Relaxed structures from a DFT study of interstitial B at the ⟨100⟩ edge dislocation in W (Im-3m)

They can include metastable forms and reference structures, such as a clean host or a free molecule. Learned potentials proposed many of the starting structures, and made any amorphous part.

The defect in the dipole's cell (BW588), relaxed in PBEsol with the first 380 atoms held:
589
Lattice="33.445 0 0 0.0809 31.2054 2.2307 0 0 8.9226" pbc="T T T"
W 2.45 0.112 2.232
W 15.821 0.064 2.232
W 5.795 0.27 2.232
W 12.425 0.322 2.232
W 9.115 0.389 2.233
W 30.802 2.045 2.232
W 17.658 2.068 2.232
W 0.664 2.185 2.232
W 3.999 2.333 2.232
W 14.274 2.309 2.232
W 7.396 2.539 2.232
W 10.779 2.627 2.232
W 22.636 4.068 2.231
W 25.859 4.076 2.231
W 19.402 4.161 2.232
W 29.096 4.163 2.231
W 16.137 4.323 2.232
W 32.348 4.284 2.231
W 2.171 4.414 2.232
W 12.809 4.541 2.233
W 5.481 4.56 2.232
W 8.957 4.834 2.232
W 21.084 6.326 2.231
W 24.266 6.288 2.231
W 27.449 6.329 2.231
W 17.896 6.437 2.232
W 30.641 6.422 2.231
W 0.392 6.541 2.232
W 14.69 6.59 2.232
W 3.595 6.667 2.232
W 11.393 6.681 2.233
W 6.807 6.814 2.232
W 22.718 8.534 2.231
W 25.854 8.534 2.232
W 19.59 8.608 2.232
W 28.993 8.598 2.231
W 16.487 8.743 2.232
W 32.126 8.707 2.232
W 1.792 8.837 2.232
W 13.454 8.913 2.232
W 4.85 8.987 2.232
W 7.802 9.185 2.233
W 10.563 9.183 2.232
W 21.205 10.814 2.231
W 24.3 10.77 2.231
W 27.401 10.803 2.231
W 18.135 10.932 2.232
W 30.495 10.9 2.231
W 0.12 11.032 2.232
W 15.109 11.109 2.232
W 3.159 11.185 2.232
W 12.132 11.34 2.232
W 6.156 11.366 2.233
W 9.147 11.52 2.232
W 22.769 13.034 2.231
W 25.846 13.027 2.231
W 19.71 13.134 2.232
W 28.918 13.105 2.231
W 31.969 13.237 2.232
W 16.683 13.304 2.232
W 1.557 13.392 2.232
W 13.679 13.516 2.232
W 4.576 13.559 2.232
W 7.603 13.698 2.233
W 10.657 13.694 2.232
W 33.437 15.603 2.232
W 15.21 15.702 2.232
W 3.022 15.76 2.233
W 6.063 15.893 2.233
W 9.124 15.944 2.233
W 12.184 15.875 2.233
W 1.46 17.969 2.232
W 4.512 18.101 2.233
W 13.72 18.072 2.232
W 7.584 18.179 2.233
W 10.661 18.172 2.233
W 2.935 20.306 2.233
W 6.028 20.403 2.233
W 9.13 20.437 2.233
W 12.224 20.392 2.233
W 4.436 22.608 2.233
W 7.576 22.673 2.232
W 10.712 22.672 2.233
W 2.789 24.784 2.233
W 5.981 24.877 2.233
W 9.164 24.918 2.233
W 12.345 24.88 2.233
W 4.334 27.044 2.233
W 7.571 27.131 2.233
W 10.794 27.138 2.233
W 2.628 29.161 2.232
W 5.926 29.295 2.233
W 12.462 29.318 2.232
W 9.198 29.371 2.233
W 0.782 0.036 4.463
W 4.119 0.189 4.463
W 14.101 0.205 4.463
W 7.46 0.346 4.463
W 10.766 0.388 4.463
W 32.454 2.115 4.462
W 15.971 2.182 4.463
W 2.324 2.257 4.463
W 5.684 2.424 4.463
W 12.457 2.529 4.462
W 9.075 2.605 4.463
W 21.022 4.102 4.462
W 24.245 4.059 4.462
W 27.475 4.113 4.462
W 17.77 4.238 4.462
W 30.719 4.221 4.462
W 0.532 4.348 4.462
W 14.488 4.428 4.463
W 3.808 4.481 4.462
W 7.179 4.674 4.463
W 10.594 4.912 4.462
W 22.674 6.297 4.462
W 25.855 6.3 4.462
W 19.489 6.374 4.462
W 29.042 6.37 4.462
W 16.29 6.512 4.463
W 32.237 6.48 4.462
W 1.988 6.603 4.462
W 5.187 6.731 4.463
W 13.061 6.655 4.463
W 8.479 6.904 4.462
W 24.284 8.525 4.462
W 21.151 8.563 4.462
W 27.423 8.559 4.462
W 30.56 8.65 4.462
W 18.032 8.67 4.462
W 0.24 8.77 4.463
W 14.951 8.826 4.463
W 3.329 8.908 4.463
W 11.968 9.009 4.462
W 6.335 9.067 4.464
W 9.197 9.36 4.463
W 22.75 10.782 4.462
W 25.85 10.777 4.462
W 28.95 10.845 4.462
W 19.666 10.865 4.462
W 16.614 11.014 4.463
W 32.033 10.962 4.462
W 1.644 11.107 4.463
W 13.614 11.212 4.463
W 4.661 11.273 4.463
W 7.637 11.475 4.463
W 10.658 11.481 4.463
W 21.236 13.073 4.462
W 27.384 13.057 4.462
W 18.192 13.211 4.462
W 30.446 13.166 4.462
W 0.043 13.313 4.463
W 15.179 13.408 4.463
W 3.068 13.475 4.463
W 6.085 13.639 4.463
W 12.176 13.619 4.463
W 9.13 13.722 4.463
W 31.923 15.524 4.463
W 16.715 15.603 4.463
W 1.507 15.683 4.463
W 4.54 15.831 4.463
W 13.7 15.797 4.463
W 7.59 15.933 4.464
W 10.656 15.926 4.463
W 2.984 18.04 4.463
W 12.194 18.133 4.463
W 6.046 18.15 4.464
W 9.123 18.187 4.464
W 1.396 20.244 4.463
W 13.764 20.341 4.463
W 4.48 20.361 4.463
W 7.579 20.429 4.463
W 10.68 20.424 4.464
W 2.869 22.557 4.463
W 6.007 22.647 4.463
W 12.279 22.643 4.463
W 9.146 22.681 4.463
W 4.387 24.836 4.464
W 7.574 24.906 4.463
W 10.756 24.91 4.463
W 2.711 26.986 4.463
W 5.955 27.093 4.463
W 9.185 27.148 4.463
W 12.408 27.104 4.463
W 0.975 29.091 4.463
W 4.28 29.231 4.463
W 14.113 29.237 4.463
W 7.566 29.345 4.463
W 10.829 29.363 4.463
W 32.647 31.17 4.463
W 2.45 0.112 6.693
W 15.821 0.064 6.694
W 5.795 0.27 6.694
W 12.425 0.322 6.694
W 9.115 0.389 6.694
W 30.802 2.045 6.693
W 17.658 2.068 6.693
W 0.664 2.185 6.693
W 3.999 2.333 6.693
W 14.274 2.309 6.694
W 7.396 2.539 6.694
W 10.779 2.627 6.694
W 22.636 4.068 6.693
W 25.859 4.076 6.693
W 19.402 4.161 6.693
W 29.096 4.163 6.693
W 16.137 4.323 6.693
W 32.348 4.284 6.693
W 2.171 4.414 6.693
W 12.809 4.541 6.694
W 5.481 4.56 6.694
W 8.957 4.834 6.694
W 21.084 6.326 6.693
W 24.266 6.288 6.693
W 27.449 6.329 6.693
W 17.896 6.437 6.693
W 30.641 6.422 6.693
W 0.392 6.541 6.693
W 14.69 6.59 6.693
W 3.595 6.667 6.693
W 11.393 6.681 6.694
W 6.807 6.814 6.693
W 22.718 8.534 6.693
W 25.854 8.534 6.693
W 19.59 8.608 6.693
W 28.993 8.598 6.693
W 16.487 8.743 6.693
W 32.126 8.707 6.693
W 1.792 8.837 6.693
W 13.454 8.913 6.693
W 4.85 8.987 6.694
W 7.802 9.185 6.694
W 10.563 9.183 6.694
W 21.205 10.814 6.693
W 24.3 10.77 6.692
W 27.401 10.803 6.693
W 18.135 10.932 6.693
W 30.495 10.9 6.693
W 0.12 11.032 6.693
W 15.109 11.109 6.693
W 3.159 11.185 6.693
W 12.132 11.34 6.693
W 6.156 11.366 6.694
W 9.147 11.52 6.694
W 22.769 13.034 6.693
W 25.846 13.027 6.693
W 19.71 13.134 6.693
W 28.918 13.105 6.693
W 31.969 13.237 6.693
W 16.683 13.304 6.693
W 1.557 13.392 6.693
W 13.679 13.516 6.694
W 4.576 13.559 6.694
W 7.603 13.698 6.694
W 10.657 13.694 6.694
W 33.437 15.603 6.694
W 15.21 15.702 6.693
W 3.022 15.76 6.694
W 6.063 15.893 6.694
W 9.124 15.944 6.694
W 12.184 15.875 6.694
W 1.46 17.969 6.694
W 4.512 18.101 6.694
W 13.72 18.072 6.694
W 7.584 18.179 6.694
W 10.661 18.172 6.694
W 2.935 20.306 6.694
W 6.028 20.403 6.694
W 9.13 20.437 6.694
W 12.224 20.392 6.694
W 4.436 22.608 6.694
W 7.576 22.673 6.694
W 10.712 22.672 6.694
W 2.789 24.784 6.694
W 5.981 24.877 6.694
W 9.164 24.918 6.694
W 12.345 24.88 6.694
W 4.334 27.044 6.694
W 7.571 27.131 6.694
W 10.794 27.138 6.694
W 2.628 29.161 6.694
W 5.926 29.295 6.694
W 12.462 29.318 6.694
W 9.198 29.371 6.694
W 0.782 0.036 8.924
W 4.119 0.189 8.924
W 14.101 0.205 8.925
W 7.46 0.346 8.925
W 10.766 0.388 8.925
W 32.454 2.115 8.924
W 15.971 2.182 8.924
W 2.324 2.257 8.924
W 5.684 2.424 8.925
W 12.457 2.529 8.924
W 9.075 2.605 8.925
W 21.022 4.102 8.924
W 24.245 4.059 8.924
W 27.475 4.113 8.924
W 17.77 4.238 8.924
W 30.719 4.221 8.924
W 0.532 4.348 8.924
W 14.488 4.428 8.925
W 3.808 4.481 8.924
W 7.179 4.674 8.924
W 10.594 4.912 8.924
W 22.674 6.297 8.924
W 25.855 6.3 8.924
W 19.489 6.374 8.924
W 29.042 6.37 8.923
W 16.29 6.512 8.924
W 32.237 6.48 8.924
W 1.988 6.603 8.924
W 5.187 6.731 8.925
W 13.061 6.655 8.925
W 8.479 6.904 8.924
W 24.284 8.525 8.924
W 21.151 8.563 8.924
W 27.423 8.559 8.924
W 30.56 8.65 8.924
W 18.032 8.67 8.924
W 0.24 8.77 8.924
W 14.951 8.826 8.924
W 3.329 8.908 8.924
W 11.968 9.009 8.924
W 6.335 9.067 8.925
W 9.196 9.36 8.925
W 22.75 10.782 8.924
W 25.85 10.777 8.924
W 28.95 10.845 8.924
W 19.666 10.865 8.924
W 16.614 11.014 8.925
W 32.033 10.962 8.924
W 1.644 11.107 8.925
W 13.614 11.212 8.924
W 4.661 11.273 8.925
W 7.637 11.475 8.925
W 10.658 11.481 8.925
W 21.236 13.073 8.924
W 27.384 13.057 8.924
W 18.192 13.211 8.924
W 30.446 13.166 8.924
W 0.043 13.313 8.925
W 15.179 13.408 8.924
W 3.068 13.475 8.924
W 6.085 13.639 8.925
W 12.176 13.619 8.925
W 9.13 13.722 8.925
W 31.923 15.524 8.924
W 16.715 15.603 8.924
W 1.507 15.683 8.924
W 4.54 15.831 8.924
W 13.7 15.797 8.924
W 7.59 15.933 8.924
W 10.656 15.926 8.924
W 2.984 18.04 8.924
W 12.194 18.133 8.924
W 6.046 18.15 8.924
W 9.123 18.187 8.924
W 1.396 20.244 8.924
W 13.764 20.341 8.924
W 4.48 20.361 8.924
W 7.579 20.429 8.924
W 10.68 20.424 8.924
W 2.869 22.557 8.924
W 6.007 22.647 8.924
W 12.279 22.643 8.924
W 9.146 22.681 8.924
W 4.387 24.836 8.924
W 7.574 24.906 8.924
W 10.756 24.91 8.924
W 2.711 26.986 8.924
W 5.955 27.093 8.924
W 9.185 27.148 8.924
W 12.408 27.104 8.924
W 0.975 29.091 8.924
W 4.28 29.231 8.924
W 14.113 29.237 8.924
W 7.566 29.345 8.924
W 10.829 29.363 8.924
W 32.647 31.17 8.924
W 24.238 1.833 2.239
W 20.968 1.903 2.236
W 27.503 1.903 2.236
W 21.248 15.331 2.225
W 24.307 15.262 2.224
W 27.369 15.31 2.225
W 30.41 15.444 2.229
W 18.22 15.501 2.23
W 22.777 17.511 2.217
W 25.831 17.503 2.215
W 28.859 17.641 2.224
W 19.753 17.688 2.223
W 31.875 17.813 2.229
W 16.749 17.901 2.228
W 24.297 19.677 2.19
W 21.298 19.84 2.211
W 27.295 19.815 2.206
W 30.281 20.018 2.225
W 18.322 20.094 2.225
W 33.313 20.174 2.23
W 15.294 20.273 2.23
W 22.891 22 2.188
W 25.677 21.998 2.161
W 28.595 22.213 2.22
W 19.987 22.276 2.22
W 31.643 22.37 2.23
W 1.305 22.5 2.232
W 16.944 22.463 2.23
W 13.84 22.598 2.232
W 29.844 24.538 2.237
W 18.733 24.612 2.236
W 33.04 24.667 2.234
W 15.534 24.771 2.234
W 27.959 26.637 2.248
W 20.641 26.661 2.242
W 31.261 26.793 2.237
W 1.083 26.924 2.233
W 17.302 26.883 2.237
W 14.029 27.046 2.233
W 19.167 28.903 2.239
W 29.422 28.862 2.241
W 32.761 29.022 2.234
W 15.775 29.138 2.234
W 24.309 30.805 2.248
W 20.989 30.923 2.243
W 27.62 30.912 2.246
W 17.603 31.148 2.234
W 30.973 31.094 2.235
W 22.008 24.422 2.261
W 26.609 24.397 2.264
W 22.607 28.634 2.251
W 25.993 28.621 2.26
W 24.195 26.197 2.366
B 24.299 23.868 2.453
W 24.303 17.494 4.444
W 27.347 17.565 4.45
W 25.802 19.743 4.428
W 22.795 19.759 4.427
W 19.822 19.988 4.45
W 24.306 21.913 4.383
W 27.119 22.138 4.442
W 21.474 22.172 4.434
W 22.605 1.851 4.468
W 25.866 1.852 4.468
W 19.314 1.981 4.466
W 29.145 1.969 4.465
W 24.307 13.02 4.46
W 22.775 15.283 4.455
W 25.84 15.274 4.455
W 19.732 15.412 4.458
W 28.891 15.373 4.458
W 21.263 17.593 4.45
W 30.365 17.729 4.457
W 18.253 17.797 4.457
W 33.389 17.893 4.461
W 15.238 17.995 4.461
W 28.777 19.932 4.45
W 31.79 20.099 4.458
W 16.817 20.191 4.458
W 30.112 22.295 4.461
W 18.48 22.373 4.46
W 33.194 22.438 4.462
W 15.398 22.537 4.463
W 20.342 24.519 4.476
W 28.258 24.472 4.469
W 31.445 24.603 4.466
W 1.194 24.728 4.463
W 17.138 24.695 4.465
W 13.94 24.834 4.463
W 22.405 26.488 4.5
W 26.203 26.46 4.501
W 29.62 26.721 4.472
W 18.968 26.78 4.471
W 32.896 26.86 4.466
W 15.664 26.97 4.465
W 24.303 28.563 4.487
W 27.706 28.739 4.477
W 20.894 28.763 4.477
W 17.464 29.027 4.465
W 31.099 28.95 4.466
W 22.657 30.846 4.474
W 25.959 30.84 4.475
W 19.307 31.028 4.468
W 29.294 31.003 4.468
W 24.322 24.417 5.135
W 22.904 22.052 6.618
W 24.237 1.834 6.7
W 20.968 1.902 6.698
W 27.502 1.901 6.698
W 21.249 15.333 6.686
W 24.307 15.264 6.683
W 27.368 15.312 6.686
W 30.408 15.445 6.691
W 18.222 15.504 6.691
W 22.779 17.523 6.673
W 25.829 17.514 6.674
W 28.857 17.646 6.682
W 19.756 17.693 6.682
W 31.875 17.814 6.69
W 16.749 17.902 6.69
W 24.296 19.712 6.654
W 27.284 19.837 6.674
W 21.31 19.865 6.67
W 30.279 20.02 6.685
W 18.324 20.095 6.685
W 33.312 20.174 6.692
W 15.295 20.274 6.692
W 25.656 22.044 6.651
W 28.596 22.222 6.683
W 19.989 22.284 6.684
W 31.645 22.37 6.692
W 1.306 22.5 6.693
W 16.943 22.462 6.691
W 13.84 22.598 6.693
W 26.621 24.421 6.714
W 21.973 24.458 6.736
W 29.85 24.54 6.7
W 18.728 24.613 6.701
W 33.041 24.668 6.696
W 15.533 24.771 6.694
W 27.959 26.644 6.711
W 20.638 26.67 6.723
W 31.259 26.795 6.697
W 1.082 26.924 6.694
W 17.304 26.885 6.697
W 14.03 27.046 6.694
W 26.005 28.642 6.715
W 22.587 28.661 6.724
W 19.161 28.909 6.702
W 29.426 28.867 6.701
W 32.762 29.023 6.695
W 15.774 29.138 6.695
W 24.309 30.807 6.713
W 20.987 30.925 6.703
W 27.622 30.915 6.7
W 17.601 31.148 6.696
W 30.973 31.094 6.696
W 24.245 26.394 6.761
W 22.607 1.851 8.93
W 25.865 1.852 8.93
W 19.314 1.98 8.926
W 29.145 1.969 8.927
W 24.307 13.019 8.921
W 22.775 15.281 8.915
W 25.84 15.272 8.915
W 19.731 15.409 8.919
W 28.891 15.373 8.919
W 24.304 17.485 8.902
W 21.259 17.584 8.909
W 27.349 17.562 8.909
W 30.366 17.729 8.918
W 18.254 17.797 8.917
W 33.388 17.893 8.922
W 15.239 17.995 8.922
W 22.78 19.72 8.895
W 25.806 19.728 8.895
W 28.78 19.929 8.908
W 19.821 19.988 8.908
W 31.79 20.1 8.92
W 16.816 20.19 8.92
W 24.247 21.841 8.857
W 27.11 22.135 8.894
W 21.47 22.174 8.898
W 30.106 22.297 8.92
W 18.478 22.372 8.92
W 33.192 22.438 8.924
W 15.397 22.537 8.923
W 24.881 24.322 8.929
W 20.342 24.518 8.941
W 28.233 24.472 8.938
W 31.44 24.604 8.926
W 1.192 24.728 8.925
W 17.138 24.694 8.925
W 13.94 24.834 8.925
W 29.614 26.72 8.936
W 18.971 26.779 8.936
W 32.895 26.86 8.927
W 15.665 26.969 8.927
W 20.912 28.753 8.943
W 27.732 28.768 8.94
W 31.1 28.949 8.929
W 17.464 29.026 8.93
W 22.657 30.846 8.941
W 25.96 30.841 8.94
W 19.311 31.024 8.93
W 29.301 31.007 8.931
W 22.505 26.43 8.966
W 26.243 26.522 8.963
W 24.307 28.552 8.977
